Relaxed structures from a DFT study of an O vacancy near the interface of amorphous Al2O3 on amorphous InGa3Zn2O8

They can include metastable forms and reference structures, such as a clean host or a free molecule. Learned potentials proposed many of the starting structures, and made any amorphous part.

A periodic cell (Al52Ga30In10O157Zn20), relaxed in r2SCAN:
269
Lattice="11 0 0 0 11 0 0 0 25.3497" pbc="T T T"
O 0.217 9.945 0.192
Ga 8.39 3.812 0.28
In 2.438 3.849 0.459
Zn 7.448 0.298 0.579
Zn 3.709 0.599 0.669
Ga 9.458 9.085 0.834
Ga 5.404 4.849 0.986
O 3.68 5.506 0.996
O 8.925 5.417 1.105
Ga 3.064 7.27 1.134
O 5.745 3.019 1.176
In 10.902 6.159 1.274
O 1.308 7.798 1.294
O 3.024 2.232 1.651
O 9.027 2.781 1.663
O 3.205 10.048 1.682
O 0.329 0.923 1.774
Zn 10.946 2.816 1.803
Zn 1.319 9.954 1.904
O 8.894 10.542 2
O 6.171 0.285 2.091
O 0.873 4.431 2.255
O 9.725 7.804 2.273
Ga 5.984 1.989 2.66
O 5.893 5.502 2.667
Zn 8.203 6.395 2.682
O 3.885 7.742 2.713
O 7.059 7.976 2.724
Ga 10.125 0.336 3.18
Zn 8.704 3.636 3.336
Ga 2.799 1.983 3.445
Ga 5.547 7.261 3.376
Ga 3.79 9.816 3.401
In 7.227 9.944 3.357
O 0.278 9.829 3.595
O 0.855 6.677 3.785
O 7.25 2.427 3.896
O 4.612 2.513 3.866
Zn 4.759 4.563 3.95
Ga 10.623 8.054 3.895
O 2.817 0.298 4.08
Ga 1.24 4.77 4.054
O 9.949 1.893 4.248
O 8.6 5.279 4.241
O 5.38 9.646 4.307
Zn 2.668 7.118 4.369
O 1.726 2.931 4.546
O 3.06 5.226 4.636
O 8.652 10.671 4.771
O 2.933 8.879 4.993
Zn 1.552 10.31 5.104
Ga 8.244 1.502 5.195
O 5.188 7.167 5.176
Ga 5.418 2.419 5.597
O 5.851 4.234 5.605
O 9.959 7.976 5.58
O 0.454 4.69 5.775
Zn 10.625 2.902 5.883
O 6.588 1.075 6.043
Ga 4.615 8.825 5.958
In 7.772 5.009 6.19
Zn 4.761 5.83 6.449
O 8.667 2.872 6.474
In 2.371 3.866 6.548
Zn 10.702 6.332 6.555
In 9.079 9.568 6.634
O 3.965 2.413 6.736
O 0.534 10.283 6.686
O 4.506 10.429 6.952
O 7.037 9.127 7.132
O 0.891 2.463 7.423
O 1.296 7.057 7.423
Ga 6.292 10.79 7.396
O 9.164 5.734 7.485
Zn 1.49 0.612 7.7
O 6.297 5.957 7.659
O 4.202 8.014 7.744
O 3.578 5.086 7.759
Ga 0.816 8.745 7.779
O 8.761 0.242 8.024
Ga 4.384 1.906 8.45
In 7.995 2.232 8.477
O 10.069 8.892 8.485
Ga 3.83 9.764 8.63
O 6.082 1.179 8.67
Zn 2.837 6.711 8.68
In 6.173 7.807 8.747
O 3.094 0.702 8.875
O 2.021 9.444 8.933
Ga 5.45 4.812 8.988
Ga 0.34 2.716 9.21
O 7.116 3.994 9.219
Zn 8.765 5.116 9.245
O 9.624 3.215 9.53
O 5.471 9.708 9.57
O 0.211 0.849 9.691
O 4.474 3.281 9.663
Ga 9.556 10.884 9.719
O 1.591 3.949 9.805
Ga 9.481 7.908 9.925
O 4.853 6.307 9.961
O 7.75 7.345 10.006
Zn 1.849 10.991 10.331
O 10.021 6.226 10.4
Zn 6.277 0.232 10.538
O 8.184 0.967 10.542
O 2.094 6.927 10.613
Ga 3.057 3.357 10.814
O 9.801 9.464 11.005
In 0.735 5.404 11.144
O 2.969 9.823 11.339
O 2.433 1.766 11.524
In 9.097 2.564 11.631
Zn 7.86 6.288 11.724
Ga 4.446 6.365 11.752
Ga 2.186 8.294 11.874
O 10.979 3.491 11.987
O 3.525 4.679 12.043
O 5.319 1.028 12.055
O 8.247 4.453 12.203
O 6.09 6.863 12.444
Zn 3.635 0.229 12.476
Ga 1.041 1.593 12.778
Ga 9.857 9.097 12.841
O 10.267 1.088 12.851
O 3.494 7.468 12.958
O 8.526 7.802 13.011
O 0.648 8.332 13.026
O 0.613 5.628 13.292
Ga 6.181 1.86 13.402
O 1.94 0.109 13.499
Ga 6.762 8.227 13.529
O 8.022 2.113 13.669
O 5.991 3.671 13.71
Al 0.034 4.041 13.685
Zn 4.118 4.124 13.747
O 6.61 10.023 13.79
Al 7.825 4.073 13.867
O 1.26 2.846 14.101
Al 0.72 7.044 14.274
O 9.721 10.014 14.444
Ga 9.452 0.936 14.588
O 9.556 4.035 14.654
Al 3.755 7.488 14.762
O 7.513 5.585 14.852
O 4.224 5.699 15.015
O 5.538 1.359 15.132
O 5.78 7.616 15.1
O 3.362 9.286 15.076
Al 2.008 10.477 15.1
O 2.116 6.78 15.276
Al 6.515 10.852 15.308
O 10.375 7.269 15.365
O 3.322 3.406 15.497
Al 5.887 5.796 15.643
Al 8.811 6.485 15.738
O 8.1 0.373 15.941
Al 1.479 2.488 15.853
Al 2.588 5.103 15.859
Al 9.981 8.991 15.928
O 10.557 1.887 15.953
O 0.713 9.661 16.046
O 2.336 0.927 16.058
O 8.304 8.203 16.115
Al 4.836 2.698 16.169
O 0.897 4.268 16.166
Al 9.875 3.564 16.424
O 5.846 4.137 16.517
O 5.774 9.826 16.511
Al 6.616 8.228 16.729
Al 4.107 9.375 16.68
O 8.155 2.895 17.03
O 9.04 5.195 16.991
O 4.144 7.681 17.058
O 6.705 6.398 17.225
Al 7.353 4.447 17.411
Al 8.082 1.217 17.497
O 2.742 5.289 17.605
O 4.423 1.957 17.688
O 3.023 10.19 17.701
O 1.651 2.512 17.815
Al 1.236 9.635 17.759
Al 2.805 1.024 17.918
Al 2.924 6.967 18.078
O 10.299 9.13 18.146
O 10.414 3.473 18.241
Al 1.261 4.337 18.187
O 1.506 7.976 18.23
O 6.654 0.637 18.369
O 9.457 0.804 18.543
O 6.922 8.592 18.457
O 1.02 0.189 18.608
Al 0.034 1.799 18.564
O 0.248 5.771 18.561
Al 9.591 5.111 18.912
Al 7.346 6.898 18.95
Al 10.857 7.469 18.946
O 7.532 4.885 19.14
O 9.096 6.91 19.075
Al 5.261 1.62 19.256
Al 6.524 10.115 19.394
Al 9.573 10.229 19.392
O 3.517 0.941 19.695
O 3.513 6.758 19.732
O 1.979 4.23 20.031
O 4.988 9.323 19.957
O 6.037 2.989 20.187
O 0.591 1.873 20.268
O 6.131 6.628 20.283
O 8.06 9.953 20.296
Al 1.15 0.131 20.468
Al 6.279 4.774 20.594
O 9.907 4.795 20.63
Al 4.758 7.708 20.565
O 2.292 9.691 20.63
O 5.857 0.522 20.657
O 0.285 7.524 20.679
Al 3.934 10.538 20.724
Al 2.994 5.453 20.796
O 10.572 10.361 20.81
Al 1.423 3.024 21.229
Al 6.781 1.869 21.543
O 4.484 4.768 21.504
Al 0.175 5.824 21.479
Al 1.803 8.148 21.576
O 8.441 2.624 21.852
O 1.898 6.25 21.903
O 3.762 8.021 22.018
Al 9.006 4.345 22.104
O 7.288 5 22.099
Al 7.937 9.955 22.056
O 1.218 0.412 22.25
O 2.837 2.492 22.247
O 0.525 3.972 22.379
O 4.008 10.912 22.497
Al 10.819 10.283 22.642
O 7.543 0.544 22.7
Al 4.255 3.449 22.691
O 6.477 9.261 22.703
O 5.776 2.592 22.838
O 9.95 6.002 22.763
O 9.331 9.159 22.771
Al 2.635 0.881 23.076
O 0.943 8.851 23.055
Al 8.749 1.749 23.438
Al 9.472 7.511 23.466
Al 5.414 10.585 23.528
Al 6.778 5.77 23.599
Al 4.133 7.927 23.719
O 10.158 0.669 23.826
O 9.353 3.682 23.925
O 7.844 7.112 23.936
O 5.432 6.798 23.985
Al 0.117 4.009 24.066
Al 6.673 8.4 24.328
O 4.144 3.534 24.456
O 5.041 9.193 24.607
O 2.196 0.608 24.717
Al 5.817 2.538 24.702
O 2.734 7.795 24.7
O 5.262 0.825 24.788
Al 1.02 8.417 24.835
O 7.639 2.022 24.868
O 6.7 4.578 24.914
O 0.958 5.224 24.992
O 10.327 7.698 24.981
O 0.601 2.655 25.12
Al 0.464 0.806 25.228
O 7.793 9.413 25.307

A periodic cell (Al52Ga30In10O157Zn20), relaxed in r2SCAN:
269
Lattice="11 0 0 0 11 0 0 0 25.3497" pbc="T T T"
Ga 8.317 3.823 0.244
O 7.852 9.333 0.205
O 0.215 9.916 0.257
In 2.62 4.035 0.469
Zn 7.454 0.273 0.691
Zn 3.588 0.731 0.667
Ga 5.698 5.904 0.808
Ga 9.55 9.075 0.943
O 3.792 5.68 1.058
Ga 3.156 7.429 1.114
O 5.866 3.077 1.233
O 8.889 5.42 1.154
In 10.884 6.155 1.212
O 1.351 7.764 1.232
O 9.054 2.791 1.62
O 2.941 2.345 1.668
Zn 0.002 2.864 1.663
O 3.242 10.134 1.713
O 0.372 0.942 1.769
Zn 1.365 9.976 1.898
O 8.938 10.55 2.132
O 6.209 0.243 2.208
O 0.817 4.49 2.307
O 9.802 7.765 2.325
Ga 6.04 2.008 2.617
O 5.978 5.658 2.75
Zn 8.206 6.355 2.757
O 3.951 7.88 2.76
Ga 10.219 0.402 3.154
O 7.241 8.001 3.17
Zn 8.697 3.625 3.271
Ga 3.826 9.873 3.436
Ga 2.813 2.028 3.453
Ga 5.596 7.358 3.497
In 7.275 10.01 3.517
O 0.313 9.85 3.599
Zn 4.794 4.549 3.729
O 4.638 2.526 3.849
O 7.268 2.395 3.949
O 0.959 6.736 3.901
Ga 10.69 8.067 3.93
O 2.827 0.348 4.109
Ga 1.271 4.827 4.067
O 9.989 1.871 4.289
O 8.699 5.201 4.29
Zn 2.796 7.135 4.394
O 5.378 9.708 4.418
O 1.733 2.945 4.58
O 3.134 5.189 4.595
O 8.656 10.688 4.947
O 2.898 8.936 5.046
Zn 1.542 10.363 5.107
Ga 8.304 1.521 5.244
O 5.029 7.232 5.246
Ga 5.501 2.467 5.534
O 5.917 4.279 5.538
O 10.011 7.996 5.614
O 0.526 4.706 5.819
Zn 10.709 2.912 5.856
Ga 4.53 8.885 6.032
O 6.639 1.147 6.132
In 7.82 4.979 6.205
Zn 4.798 5.753 6.383
O 8.758 2.865 6.52
In 2.435 3.844 6.514
Zn 10.744 6.343 6.567
O 4.072 2.459 6.727
In 9.125 9.567 6.7
O 0.51 10.303 6.682
O 4.518 10.473 7.035
O 7.082 9.166 7.213
O 0.958 2.442 7.437
O 1.348 7.067 7.433
Ga 6.307 10.814 7.412
O 9.195 5.739 7.483
O 6.293 5.998 7.638
O 3.605 5.086 7.738
Zn 1.504 0.561 7.775
O 4.179 8.08 7.847
Ga 0.849 8.748 7.751
O 8.844 0.249 8.1
Ga 4.45 1.933 8.441
In 8.043 2.223 8.502
O 10.115 8.824 8.467
O 6.129 1.182 8.715
Zn 2.872 6.699 8.693
Ga 3.85 9.812 8.737
In 6.171 7.824 8.764
O 3.149 0.772 8.919
O 1.992 9.605 8.861
Ga 5.461 4.835 8.957
O 7.137 4.007 9.095
Ga 0.375 2.742 9.202
Zn 8.784 5.138 9.251
O 9.662 3.237 9.541
O 5.51 9.72 9.637
O 0.239 0.891 9.729
O 4.507 3.309 9.657
O 1.613 3.959 9.826
Ga 9.585 10.945 9.804
Ga 9.503 7.908 9.924
O 4.863 6.301 9.965
O 7.777 7.321 9.97
Zn 1.897 0.071 10.377
O 10.051 6.231 10.4
Zn 6.312 0.253 10.574
O 8.213 1.024 10.579
O 2.081 6.937 10.594
Ga 3.088 3.352 10.816
O 9.801 9.48 10.989
In 0.743 5.395 11.196
O 3.013 9.802 11.269
O 2.462 1.755 11.512
In 9.173 2.606 11.681
Zn 7.874 6.309 11.728
Ga 4.467 6.359 11.768
Ga 2.207 8.293 11.867
O 3.546 4.676 12.039
O 5.323 1.031 12.058
O 0.013 3.533 12.076
O 8.208 4.457 12.14
O 6.107 6.891 12.418
Zn 3.681 0.165 12.498
O 10.297 1.045 12.809
Ga 1.07 1.548 12.773
Ga 9.873 9.119 12.846
O 3.512 7.482 12.951
O 8.531 7.837 12.963
O 0.653 8.345 12.986
O 0.68 5.657 13.298
Ga 6.198 1.864 13.404
O 1.977 0.042 13.469
Ga 6.771 8.237 13.537
O 8.043 2.111 13.624
O 5.998 3.675 13.675
Zn 4.113 4.121 13.764
Al 7.84 4.092 13.829
O 6.596 10.033 13.77
Al 0.176 4.07 13.852
O 1.391 2.783 14.037
Al 0.737 7.082 14.272
O 9.731 10.021 14.445
Ga 9.463 0.939 14.577
O 9.552 4.029 14.592
O 7.518 5.607 14.793
Al 3.776 7.509 14.787
O 4.225 5.71 14.998
O 5.54 1.359 15.115
O 5.791 7.617 15.085
O 3.418 9.307 15.076
Al 2.047 10.474 15.112
O 2.13 6.834 15.268
O 10.371 7.287 15.333
Al 6.506 10.842 15.306
O 3.331 3.437 15.513
Al 5.897 5.794 15.618
Al 8.811 6.492 15.716
Al 1.53 2.514 15.81
O 8.095 0.374 15.911
O 10.581 1.908 15.877
O 0.864 4.306 15.854
Al 2.565 5.149 15.851
O 2.347 0.948 16.029
Al 9.991 8.998 15.955
O 0.732 9.654 16.022
O 8.303 8.212 16.081
Al 4.838 2.701 16.16
Al 9.868 3.571 16.376
O 5.864 4.131 16.478
O 5.789 9.808 16.515
Al 6.634 8.214 16.735
Al 4.122 9.359 16.72
O 9.057 5.191 16.931
O 8.167 2.879 16.954
O 4.132 7.651 17.027
O 6.742 6.377 17.179
Al 7.385 4.433 17.358
Al 8.058 1.217 17.472
O 2.668 5.31 17.601
O 2.984 10.197 17.647
O 4.402 1.949 17.656
O 1.649 2.576 17.755
Al 1.229 9.626 17.751
Al 2.78 1.026 17.901
O 10.277 9.123 18.082
O 10.425 3.475 18.186
Al 2.96 6.981 18.154
O 1.496 7.963 18.227
O 6.631 0.629 18.335
Al 1.301 4.34 18.347
O 9.461 0.819 18.477
Al 0.027 1.806 18.522
O 6.949 8.551 18.46
O 1.009 0.217 18.561
O 0.226 5.732 18.594
Al 7.347 6.846 18.931
Al 9.566 5.061 18.952
Al 10.855 7.441 18.951
O 7.603 4.787 19.082
O 9.095 6.872 19.086
Al 5.226 1.573 19.209
Al 9.546 10.246 19.335
Al 6.476 10.076 19.373
O 3.488 0.946 19.666
O 4.836 9.354 19.683
O 3.551 6.803 19.79
O 6.031 2.93 20.133
O 1.996 4.241 20.074
O 6.06 6.458 20.1
O 0.584 1.897 20.232
O 8.051 10.076 20.233
Al 1.11 0.146 20.458
Al 6.246 4.712 20.519
O 5.796 0.478 20.627
O 2.234 9.736 20.605
O 9.885 4.681 20.671
O 0.295 7.493 20.671
Al 5 7.837 20.67
O 10.559 10.318 20.741
Al 3.905 10.501 20.687
Al 3.038 5.499 20.839
Al 1.411 3.018 21.248
O 4.473 4.643 21.449
Al 6.637 1.839 21.494
Al 0.147 5.81 21.525
Al 1.825 8.143 21.544
O 6.322 8.579 21.678
O 1.888 6.237 21.943
O 3.685 8.133 21.94
Al 7.693 9.564 21.901
O 8.326 2.328 21.969
O 7.282 4.872 22.013
O 2.796 2.426 22.24
Al 8.97 4.2 22.153
O 1.117 0.402 22.255
O 0.516 3.96 22.402
O 4.021 10.898 22.512
Al 10.719 10.183 22.561
Al 4.216 3.387 22.686
O 9.201 9.055 22.685
O 9.895 6.021 22.753
O 7.182 0.066 22.881
O 5.71 2.469 22.865
O 0.894 8.831 23.034
Al 2.581 0.809 23.051
Al 6.665 5.714 23.448
Al 8.517 1.338 23.457
Al 9.347 7.469 23.501
O 5.107 6.407 23.644
Al 4.246 7.901 23.564
Al 5.469 10.757 23.577
O 10.032 0.469 23.824
O 9.321 3.775 23.944
O 7.683 7.086 23.952
Al 0.093 3.95 24.081
O 5.434 9.094 24.257
O 4.081 3.467 24.439
O 2.137 0.536 24.7
O 2.896 8.062 24.699
Al 5.765 2.643 24.824
O 6.686 4.528 24.81
Al 1.057 8.428 24.794
O 5.191 0.859 24.92
O 7.613 1.888 24.88
O 0.983 5.154 25.013
O 10.308 7.695 24.976
O 0.515 2.568 25.076
Al 6.699 8.097 25.053
Al 0.409 0.759 25.183

A periodic cell (Al52Ga30In10O157Zn20, charge +2), relaxed in r2SCAN:
269
Lattice="11 0 0 0 11 0 0 0 25.3497" pbc="T T T"
O 0.222 9.939 0.215
Ga 8.391 3.795 0.286
In 2.445 3.833 0.435
Zn 7.346 0.259 0.547
Zn 3.723 0.582 0.642
Ga 9.463 9.086 0.837
Ga 5.4 4.852 0.98
O 3.671 5.487 1.028
O 8.921 5.396 1.137
Ga 3.069 7.255 1.137
O 5.751 3.026 1.195
In 10.891 6.159 1.245
O 1.314 7.779 1.308
O 3.025 2.231 1.651
O 9.028 2.774 1.692
O 3.212 10.07 1.71
O 0.337 0.936 1.774
Zn 10.95 2.831 1.77
Zn 1.331 9.937 1.899
O 8.889 10.521 2.039
O 6.162 0.275 2.13
O 0.84 4.449 2.277
O 9.733 7.792 2.281
Ga 5.988 1.988 2.662
O 5.888 5.511 2.669
Zn 8.214 6.388 2.698
O 3.887 7.744 2.719
O 7.082 7.963 2.797
Ga 10.146 0.346 3.147
Zn 8.67 3.645 3.328
Ga 2.8 1.978 3.437
Ga 5.542 7.267 3.391
Ga 3.798 9.829 3.42
In 7.235 9.941 3.374
O 0.283 9.835 3.593
O 0.862 6.686 3.848
O 7.242 2.41 3.923
O 4.615 2.52 3.867
Zn 4.76 4.562 3.935
Ga 10.632 8.062 3.893
O 2.834 0.31 4.115
Ga 1.238 4.777 4.058
O 9.953 1.841 4.282
O 8.589 5.26 4.267
O 5.384 9.635 4.327
Zn 2.684 7.117 4.379
O 1.731 2.926 4.545
O 3.066 5.214 4.631
O 8.613 10.644 4.827
O 2.926 8.885 5.001
Zn 1.547 10.323 5.101
Ga 8.25 1.479 5.207
O 5.154 7.162 5.189
Ga 5.442 2.418 5.58
O 5.862 4.237 5.6
O 9.943 7.975 5.571
O 0.459 4.668 5.784
Zn 10.636 2.881 5.881
Ga 4.595 8.822 5.971
O 6.595 1.083 6.078
In 7.764 4.987 6.211
Zn 4.744 5.812 6.45
O 8.684 2.847 6.484
In 2.375 3.834 6.526
Zn 10.702 6.327 6.533
In 9.079 9.554 6.647
O 3.999 2.426 6.731
O 0.502 10.281 6.661
O 4.499 10.426 6.958
O 7.045 9.132 7.158
O 0.912 2.433 7.424
O 1.304 7.063 7.382
Ga 6.275 10.781 7.414
O 9.169 5.717 7.467
O 3.535 5.081 7.729
O 6.279 5.958 7.657
Ga 0.812 8.738 7.747
Zn 1.467 0.557 7.754
O 4.189 8.022 7.774
O 8.803 0.231 8.04
Ga 4.406 1.921 8.444
In 8.022 2.208 8.483
O 10.073 8.849 8.452
Ga 3.824 9.778 8.647
O 6.099 1.187 8.675
Zn 2.821 6.693 8.668
In 6.162 7.805 8.759
O 3.12 0.729 8.882
O 1.99 9.534 8.864
Ga 5.485 4.814 9.004
Ga 0.363 2.722 9.209
O 7.145 3.986 9.155
Zn 8.793 5.112 9.244
O 9.645 3.206 9.517
O 5.493 9.73 9.547
O 4.49 3.301 9.649
O 0.234 0.854 9.681
Ga 9.576 10.902 9.74
O 1.607 3.953 9.798
Ga 9.485 7.905 9.912
O 4.865 6.294 9.964
O 7.76 7.326 9.976
Zn 1.888 0.043 10.36
O 10.046 6.226 10.364
Zn 6.285 0.245 10.545
O 8.202 0.984 10.532
O 2.071 6.942 10.568
Ga 3.073 3.361 10.812
O 9.808 9.47 10.973
In 0.744 5.407 11.152
O 3.001 9.806 11.285
O 2.443 1.766 11.507
In 9.126 2.57 11.647
Zn 7.873 6.301 11.73
Ga 4.475 6.354 11.766
Ga 2.201 8.289 11.855
O 5.324 1.028 12.043
O 10.993 3.51 11.983
O 3.537 4.677 12.035
O 8.251 4.458 12.164
O 6.109 6.885 12.426
Zn 3.672 0.181 12.486
O 10.295 1.077 12.819
Ga 1.07 1.579 12.786
Ga 9.875 9.109 12.829
O 3.501 7.465 12.935
O 8.535 7.829 12.962
O 0.656 8.331 12.987
O 0.632 5.637 13.277
Ga 6.194 1.863 13.395
O 1.971 0.082 13.472
Ga 6.778 8.241 13.533
O 8.041 2.112 13.625
O 6.006 3.677 13.661
Al 0.065 4.048 13.699
Zn 4.13 4.122 13.753
Al 7.837 4.089 13.842
O 6.614 10.039 13.769
O 1.295 2.843 14.079
Al 0.73 7.055 14.263
O 9.739 10.021 14.427
Ga 9.466 0.938 14.579
O 9.562 4.032 14.626
O 7.526 5.602 14.821
Al 3.768 7.491 14.758
O 4.238 5.704 14.995
O 5.549 1.367 15.114
O 5.793 7.624 15.084
O 3.386 9.291 15.053
Al 2.028 10.476 15.094
O 2.127 6.788 15.257
O 10.377 7.277 15.339
Al 6.524 10.857 15.3
O 3.335 3.414 15.489
Al 5.902 5.803 15.631
Al 8.816 6.491 15.737
Al 1.496 2.492 15.842
O 8.111 0.381 15.922
O 10.569 1.892 15.913
Al 2.594 5.111 15.851
Al 9.993 8.997 15.927
O 2.351 0.932 16.036
O 0.729 9.657 16.028
O 0.901 4.271 16.123
O 8.312 8.214 16.093
Al 4.845 2.701 16.167
Al 9.883 3.564 16.409
O 5.864 4.14 16.49
O 5.788 9.828 16.501
Al 6.632 8.233 16.725
Al 4.121 9.373 16.669
O 8.168 2.893 17.013
O 9.051 5.193 16.974
O 4.147 7.676 17.034
O 6.724 6.402 17.207
Al 7.364 4.443 17.401
Al 8.092 1.217 17.487
O 2.741 5.292 17.596
O 4.432 1.959 17.681
Al 1.246 9.632 17.747
O 3.032 10.19 17.68
O 1.66 2.514 17.797
Al 2.815 1.022 17.91
Al 2.937 6.969 18.077
O 10.305 9.128 18.123
O 10.428 3.47 18.226
Al 1.274 4.335 18.194
O 1.514 7.975 18.229
O 6.664 0.639 18.361
O 9.473 0.804 18.526
O 6.938 8.592 18.453
O 1.034 0.186 18.599
Al 0.047 1.797 18.562
O 0.258 5.763 18.571
Al 9.597 5.104 18.91
Al 7.356 6.895 18.946
Al 10.867 7.465 18.943
O 7.536 4.88 19.129
O 9.106 6.904 19.066
Al 5.27 1.62 19.249
Al 6.537 10.115 19.386
Al 9.587 10.231 19.377
O 3.53 0.935 19.689
O 3.527 6.758 19.731
O 1.994 4.222 20.03
O 5.003 9.321 19.955
O 6.039 2.989 20.195
O 0.607 1.866 20.264
O 6.146 6.624 20.285
O 8.075 9.974 20.291
Al 1.167 0.124 20.462
Al 6.287 4.775 20.591
O 9.897 4.779 20.633
Al 4.774 7.708 20.572
O 2.309 9.687 20.638
O 5.871 0.522 20.653
O 0.287 7.522 20.681
Al 3.95 10.535 20.723
Al 3.004 5.452 20.794
O 10.588 10.351 20.798
Al 1.436 3.015 21.227
Al 6.762 1.869 21.545
O 4.493 4.772 21.515
Al 0.175 5.816 21.469
Al 1.814 8.136 21.573
O 8.434 2.567 21.879
O 1.898 6.239 21.901
O 3.771 8.011 22.026
Al 7.939 9.929 22.044
Al 9.008 4.311 22.107
O 7.294 4.978 22.109
O 1.226 0.403 22.253
O 2.843 2.488 22.261
O 0.521 3.95 22.374
O 4.048 10.923 22.5
Al 10.83 10.269 22.625
Al 4.257 3.452 22.694
O 6.494 9.192 22.663
O 7.449 0.492 22.771
O 9.974 5.981 22.78
O 9.339 9.153 22.772
O 5.774 2.588 22.854
Al 2.652 0.864 23.068
O 0.951 8.84 23.061
Al 8.727 1.711 23.464
Al 9.487 7.499 23.459
Al 5.511 10.622 23.482
Al 6.781 5.768 23.601
Al 4.159 7.966 23.724
O 10.15 0.649 23.832
O 9.349 3.673 23.941
O 7.864 7.094 23.948
O 5.444 6.811 24.029
Al 0.113 4.013 24.053
Al 6.687 8.386 24.313
O 4.154 3.539 24.469
O 5.087 9.236 24.585
O 2.204 0.605 24.717
Al 5.823 2.547 24.71
O 2.765 7.829 24.725
O 5.308 0.82 24.817
Al 1.033 8.416 24.834
O 7.643 2.021 24.898
O 6.699 4.576 24.927
O 0.967 5.213 24.998
O 10.334 7.697 24.988
O 0.603 2.655 25.12
Al 0.469 0.801 25.215
O 7.797 9.402 25.323
